Relaxed surfaces of CaSr4O5 (R-3m)

Miller indices refer to the conventional cell with roughly a = 3.6 Å, c = 43.4 Å. A slab's termination, or an adsorbate's site, needn't be the most stable one. Unless it was free, the lattice is the bulk crystal's, which may come from another functional.

A (1 0 -1 10) slab (5 Ca, 25 O and 20 Sr atoms), relaxed in r2SCAN:
50
Lattice="3.596 0 0 0 18.0005 0 0 0 25.7259" pbc="T T F"
Sr 1.798 1.748 7.729
Sr 1.798 5.429 7.702
Sr 1.798 9.12 7.747
O 0 3.592 7.766
O 0 7.276 7.78
Sr 1.798 16.102 7.842
O 0 17.923 7.837
O 0 10.961 7.9
Ca 1.798 12.665 8.019
O 0 14.313 8.024
O 1.798 5.41 10.233
O 1.798 1.749 10.251
Sr 0 3.58 10.256
Sr 0 7.235 10.269
O 1.798 9.059 10.281
O 1.798 12.719 10.346
Sr 0 17.927 10.329
Sr 0 10.87 10.351
Ca 0 14.43 10.389
O 1.798 16.105 10.378
Sr 1.798 1.728 12.846
O 0 3.56 12.822
Sr 1.798 5.388 12.835
O 0 14.516 12.829
O 0 7.204 12.863
Sr 1.798 9.021 12.891
O 0 10.848 12.904
Sr 1.798 12.681 12.88
Ca 1.798 16.205 12.863
O 0 17.894 12.897
O 1.798 16.304 15.348
Ca 0 17.979 15.336
O 1.798 1.689 15.38
Sr 0 3.539 15.375
O 1.798 5.35 15.444
Sr 0 14.482 15.397
Sr 0 7.174 15.457
O 1.798 8.999 15.493
Sr 0 10.828 15.47
O 1.798 12.66 15.474
O 0 0.096 17.702
Ca 1.798 1.744 17.707
O 0 3.448 17.826
O 0 7.133 17.946
O 0 14.486 17.889
Sr 1.798 16.307 17.884
Sr 1.798 5.289 17.979
Sr 1.798 8.979 18.024
O 0 10.817 17.96
Sr 1.798 12.66 17.997

A (10-17) slab (8 Ca, 40 O and 32 Sr atoms), relaxed in r2SCAN with the first 30 atoms held:
80
Lattice="7.192 0 0 -1.798 16.4031 0 0 0 26.5678" pbc="T T F"
O 1.798 6.132 11.286
O 5.394 6.132 11.286
Sr 0 7.94 11.55
Sr 3.596 7.94 11.55
O 1.798 9.748 11.815
O 5.394 9.748 11.815
Sr 0 11.555 12.08
Sr 3.596 11.555 12.08
O 1.798 13.361 12.345
O 5.394 13.361 12.345
Ca 0 15.023 12.682
Ca 3.596 15.023 12.682
O 0 0.283 13.018
O 3.596 0.283 13.018
Sr 1.798 2.088 13.284
Sr 5.394 2.088 13.284
O 0 3.896 13.549
O 3.596 3.896 13.549
Sr 1.798 5.704 13.813
Sr 5.394 5.704 13.813
O 0 7.512 14.078
O 3.596 7.512 14.078
Sr 1.798 9.32 14.342
Sr 5.394 9.32 14.342
O 0 11.128 14.607
O 3.596 11.128 14.607
Sr 1.798 12.935 14.872
Sr 5.394 12.935 14.872
O 0 14.741 15.137
O 3.596 14.741 15.137
Sr -0.002 16.182 7.632
O 0.175 1.328 8.015
O 3.417 1.328 8.015
Sr 5.392 2.833 8.142
Sr 1.796 3.132 8.246
O -0.023 4.823 8.556
O 3.617 4.822 8.556
Sr 5.393 6.529 8.753
Sr 1.797 6.592 8.779
O 0.006 8.395 9.094
O 3.588 8.396 9.095
Sr 1.794 10.173 9.3
Sr 5.396 10.154 9.299
O -0.002 11.997 9.671
O 3.595 11.999 9.669
O 0 15.285 9.948
Ca 1.846 13.639 10.042
Ca 5.346 13.635 10.041
Sr -0.045 0.701 10.401
Sr 3.639 0.702 10.401
O 3.595 15.21 10.38
O 5.394 2.496 10.65
O 1.798 2.528 10.75
Sr -0.009 4.307 11.003
Sr 3.603 4.307 11.003
Ca -1.792 16.388 15.42
Ca 1.792 16.388 15.42
O 5.394 1.651 15.711
O 1.798 1.699 15.802
Sr 0.051 3.527 16.127
Sr 3.544 3.526 16.127
O 1.798 5.428 16.236
Sr 0.027 7.167 16.604
Sr 3.568 7.163 16.603
O 5.394 5.325 16.725
O 1.798 8.933 16.823
O 5.395 8.925 16.807
Sr -0.002 10.74 17.128
Sr 3.598 10.726 17.126
O 1.804 12.479 17.318
O 5.39 12.48 17.32
Sr 0 14.31 17.64
Sr 3.596 14.257 17.627
O 1.785 15.994 17.744
O 5.409 15.994 17.744
Ca 5.394 1.129 17.974
Ca 1.797 1.36 18.11
O -0.172 2.724 18.418
O 3.769 2.724 18.418
Sr 5.394 4.228 18.95
